Relaxed crystal structures

PaSiO4 (I41/amd), relaxed in r2SCAN:
{"group": "I4_1/amd", "origin": 2, "cell": {"a": 7.051, "c": 6.313}, "sites": [["Pa", "4a", 0, 0.75, 0.125], ["Si", "4b", 0, 0.25, 0.375], ["O", "16h", 0, 0.0719, 0.2089]]}

AgPaO3 (I41/amd), relaxed in PBE:
{"group": "I4_1/amd", "origin": 2, "cell": {"a": 4.275, "c": 37.954}, "sites": [["Ag", "4a", 0, 0.75, 0.125], ["Ag", "4b", 0, 0.25, 0.375], ["Pa", "8e", 0, 0.25, 0.2104], ["O", "8e", 0, 0.25, 0.1547], ["O", "8e", 0, 0.25, 0.2716], ["O", "8e", 0, 0.25, 0.7905]]}

LiPaO3 (I41/amd), relaxed in PBE:
{"group": "I4_1/amd", "origin": 2, "cell": {"a": 4.248, "c": 33.394}, "sites": [["Li", "4a", 0, 0.75, 0.125], ["Li", "4b", 0, 0.25, 0.375], ["Pa", "8e", 0, 0.25, 0.2045], ["O", "8e", 0, 0.25, 0.1425], ["O", "8e", 0, 0.25, 0.2752], ["O", "8e", 0, 0.25, 0.8003]]}

PaB2O5 (I41/amd), relaxed in r2SCAN:
{"group": "I4_1/amd", "origin": 2, "cell": {"a": 6.882, "c": 8.682}, "sites": [["Pa", "4a", 0, 0.75, 0.125], ["B", "8e", 0, 0.25, 0.2197], ["O", "4b", 0, 0.25, 0.375], ["O", "16h", 0, 0.0826, 0.1355]]}

ThB2O5 (I41/amd), no spin, relaxed in r2SCAN:
{"group": "I4_1/amd", "origin": 2, "cell": {"a": 6.992, "c": 8.669}, "sites": [["Th", "4a", 0, 0.75, 0.125], ["B", "8e", 0, 0.25, 0.2194], ["O", "4b", 0, 0.25, 0.375], ["O", "16h", 0, 0.0849, 0.1352]]}

CsPa(BO3)2 (I41/amd), no spin, relaxed in r2SCAN:
{"group": "I4_1/amd", "origin": 2, "cell": {"a": 6.726, "c": 15.873}, "sites": [["Pa", "4a", 0, 0.75, 0.125], ["Cs", "4b", 0, 0.25, 0.375], ["B", "8e", 0, 0.25, 0.0954], ["O", "8e", 0, 0.25, 0.0094], ["O", "16h", 0, 0.0744, 0.1389]]}

CdPa2O6 (I41/amd), relaxed in r2SCAN:
{"group": "I4_1/amd", "origin": 2, "cell": {"a": 4.276, "c": 34.289}, "sites": [["Cd", "4a", 0, 0.75, 0.125], ["Pa", "8e", 0, 0.25, 0.2062], ["O", "8e", 0, 0.25, 0.1465], ["O", "8e", 0, 0.25, 0.2735], ["O", "8e", 0, 0.25, 0.7986]]}
